Relaxed structures from a DFT study of AlH adsorbed on Al-terminated RuAl(100)

They can include metastable forms and reference structures, such as a clean host or a free molecule. Learned potentials proposed many of the starting structures, and made any amorphous part.

A slab (Al49HRu36), relaxed in rev-vdW-DF2 with the first 48 atoms held:
86
Lattice="10.7907 0 0 -4.1503 9.9606 0 0 0 25" pbc="T T F"
Al 0 0 6
Al 4.15 0.83 6
Al 8.3 1.66 6
Al 1.66 2.49 6
Al 5.81 3.32 6
Al -0.83 4.15 6
Al 3.32 4.98 6
Al 7.471 5.81 6
Al 0.83 6.64 6
Al 4.98 7.471 6
Al -1.66 8.3 6
Al 2.49 9.131 6
Ru 2.075 0.415 7.496
Ru 6.225 1.245 7.496
Ru -0.415 2.075 7.496
Ru 3.735 2.905 7.496
Ru 7.886 3.735 7.496
Ru 1.245 4.565 7.496
Ru 5.395 5.395 7.496
Ru -1.245 6.225 7.496
Ru 2.905 7.056 7.496
Ru 7.055 7.886 7.496
Ru 0.415 8.716 7.496
Ru 4.565 9.546 7.496
Al 0 0 8.993
Al 4.15 0.83 8.993
Al 8.3 1.66 8.993
Al 1.66 2.49 8.993
Al 5.81 3.32 8.993
Al -0.83 4.15 8.993
Al 3.32 4.98 8.993
Al 7.471 5.81 8.993
Al 0.83 6.64 8.993
Al 4.98 7.471 8.993
Al -1.66 8.3 8.993
Al 2.49 9.131 8.993
Ru 2.075 0.415 10.489
Ru 6.225 1.245 10.489
Ru -0.415 2.075 10.489
Ru 3.735 2.905 10.489
Ru 7.886 3.735 10.489
Ru 1.245 4.565 10.489
Ru 5.395 5.395 10.489
Ru -1.245 6.225 10.489
Ru 2.905 7.056 10.489
Ru 7.055 7.886 10.489
Ru 0.415 8.716 10.489
Ru 4.565 9.546 10.489
Al 4.147 0.83 11.976
Al 8.299 1.657 11.977
Al 1.668 2.489 11.967
Al 5.81 3.319 11.973
Al -0.831 4.151 11.967
Al 3.321 4.986 11.973
Al 7.469 5.806 11.968
Al 0.835 6.644 11.973
Al 4.98 7.471 11.978
Al -1.65 8.304 11.968
Al 2.48 9.13 11.98
Al 6.633 9.957 11.971
Ru 2.061 0.412 13.544
Ru 6.235 1.242 13.522
Ru -0.415 2.07 13.501
Ru 3.734 2.912 13.538
Ru 7.888 3.726 13.536
Ru 1.246 4.564 13.53
Ru 5.398 5.403 13.535
Ru -1.244 6.222 13.528
Ru 2.917 7.071 13.528
Ru 7.057 7.889 13.504
Ru 4.539 9.538 13.504
Ru 0.423 8.72 13.552
Al 4.154 0.836 14.789
Al 1.649 2.49 14.793
Al 5.819 3.311 14.793
Al -0.829 4.136 14.789
Al 3.323 5.002 14.793
Al 7.469 5.818 14.79
Al 0.839 6.641 14.788
Al -1.664 8.294 14.791
Al 6.615 9.956 14.822
Al 8.321 1.65 14.88
Al 5.003 7.479 14.889
Al 2.465 9.133 14.917
H 2.794 9.204 16.631
Al 4.537 9.517 16.686

A slab (Al49HRu36), relaxed in rev-vdW-DF2 with the first 48 atoms held:
86
Lattice="10.7907 0 0 -4.1503 9.9606 0 0 0 25" pbc="T T F"
Al 0 0 6
Al 4.15 0.83 6
Al 8.3 1.66 6
Al 1.66 2.49 6
Al 5.81 3.32 6
Al -0.83 4.15 6
Al 3.32 4.98 6
Al 7.471 5.81 6
Al 0.83 6.64 6
Al 4.98 7.471 6
Al -1.66 8.3 6
Al 2.49 9.131 6
Ru 2.075 0.415 7.496
Ru 6.225 1.245 7.496
Ru -0.415 2.075 7.496
Ru 3.735 2.905 7.496
Ru 7.886 3.735 7.496
Ru 1.245 4.565 7.496
Ru 5.395 5.395 7.496
Ru -1.245 6.225 7.496
Ru 2.905 7.056 7.496
Ru 7.055 7.886 7.496
Ru 0.415 8.716 7.496
Ru 4.565 9.546 7.496
Al 0 0 8.993
Al 4.15 0.83 8.993
Al 8.3 1.66 8.993
Al 1.66 2.49 8.993
Al 5.81 3.32 8.993
Al -0.83 4.15 8.993
Al 3.32 4.98 8.993
Al 7.471 5.81 8.993
Al 0.83 6.64 8.993
Al 4.98 7.471 8.993
Al -1.66 8.3 8.993
Al 2.49 9.131 8.993
Ru 2.075 0.415 10.489
Ru 6.225 1.245 10.489
Ru -0.415 2.075 10.489
Ru 3.735 2.905 10.489
Ru 7.886 3.735 10.489
Ru 1.245 4.565 10.489
Ru 5.395 5.395 10.489
Ru -1.245 6.225 10.489
Ru 2.905 7.056 10.489
Ru 7.055 7.886 10.489
Ru 0.415 8.716 10.489
Ru 4.565 9.546 10.489
Al 0 0.001 11.973
Al 4.143 0.831 11.967
Al 8.301 1.663 11.977
Al 1.663 2.49 11.976
Al 5.818 3.324 11.971
Al -0.82 4.151 11.98
Al 3.31 4.977 11.968
Al 7.47 5.81 11.979
Al 0.826 6.637 11.973
Al 4.981 7.474 11.968
Al -1.661 8.295 11.973
Al 2.491 9.13 11.967
Ru 2.078 0.408 13.537
Ru 6.226 1.251 13.501
Ru -0.425 2.078 13.522
Ru 3.748 2.908 13.544
Ru 7.912 3.743 13.502
Ru 5.393 5.393 13.504
Ru -1.256 6.21 13.526
Ru 2.904 7.06 13.527
Ru 7.053 7.877 13.536
Ru 0.414 8.717 13.528
Ru 4.562 9.555 13.535
Ru 1.236 4.561 13.553
Al 10.783 0.009 14.792
Al 4.162 0.83 14.793
Al 1.655 2.482 14.788
Al 5.836 3.326 14.821
Al 3.323 4.987 14.79
Al 0.821 6.642 14.788
Al 4.981 7.463 14.789
Al -1.661 8.279 14.793
Al 2.488 9.146 14.789
Al 8.28 1.67 14.881
Al -0.808 4.148 14.917
Al 7.449 5.8 14.888
H -1.134 4.085 16.629
Al 7.912 3.759 16.688

A slab (Al49HRu36), relaxed in rev-vdW-DF2 with the first 48 atoms held:
86
Lattice="10.7907 0 0 -4.1503 9.9606 0 0 0 25" pbc="T T F"
Al 0 0 6
Al 4.15 0.83 6
Al 8.3 1.66 6
Al 1.66 2.49 6
Al 5.81 3.32 6
Al -0.83 4.15 6
Al 3.32 4.98 6
Al 7.471 5.81 6
Al 0.83 6.64 6
Al 4.98 7.471 6
Al -1.66 8.3 6
Al 2.49 9.131 6
Ru 2.075 0.415 7.496
Ru 6.225 1.245 7.496
Ru -0.415 2.075 7.496
Ru 3.735 2.905 7.496
Ru 7.886 3.735 7.496
Ru 1.245 4.565 7.496
Ru 5.395 5.395 7.496
Ru -1.245 6.225 7.496
Ru 2.905 7.056 7.496
Ru 7.055 7.886 7.496
Ru 0.415 8.716 7.496
Ru 4.565 9.546 7.496
Al 0 0 8.993
Al 4.15 0.83 8.993
Al 8.3 1.66 8.993
Al 1.66 2.49 8.993
Al 5.81 3.32 8.993
Al -0.83 4.15 8.993
Al 3.32 4.98 8.993
Al 7.471 5.81 8.993
Al 0.83 6.64 8.993
Al 4.98 7.471 8.993
Al -1.66 8.3 8.993
Al 2.49 9.131 8.993
Ru 2.075 0.415 10.489
Ru 6.225 1.245 10.489
Ru -0.415 2.075 10.489
Ru 3.735 2.905 10.489
Ru 7.886 3.735 10.489
Ru 1.245 4.565 10.489
Ru 5.395 5.395 10.489
Ru -1.245 6.225 10.489
Ru 2.905 7.056 10.489
Ru 7.055 7.886 10.489
Ru 0.415 8.716 10.489
Ru 4.565 9.546 10.489
Al 4.152 0.831 11.972
Al 8.299 1.657 11.97
Al 1.661 2.493 11.97
Al 5.809 3.318 11.971
Al -0.828 4.153 11.971
Al 3.326 4.955 11.965
Al 7.472 5.812 11.97
Al 0.802 6.634 11.965
Al 5.006 7.474 11.965
Al -1.66 8.299 11.971
Al 2.485 9.159 11.965
Al 6.638 9.959 11.97
Ru 2.903 7.057 13.375
Ru 2.079 0.412 13.529
Ru 6.226 1.235 13.544
Ru -0.416 2.076 13.534
Ru 3.735 2.912 13.541
Ru 7.882 3.738 13.53
Ru 1.261 4.588 13.546
Ru 5.379 5.406 13.544
Ru -1.236 6.229 13.544
Ru 7.048 7.883 13.541
Ru 0.433 8.704 13.543
Ru 4.55 9.522 13.545
Al 10.789 -0.001 14.784
Al 4.151 0.832 14.789
Al 8.299 1.657 14.785
Al 1.661 2.491 14.784
Al 5.81 3.317 14.79
Al -0.827 4.153 14.785
Al 7.474 5.812 14.791
Al -1.662 8.299 14.791
Al 3.324 4.966 14.905
Al 0.83 6.643 14.911
Al 4.995 7.473 14.905
Al 2.488 9.131 14.911
H 3.084 6.937 15.029
Al 2.847 7.095 16.835
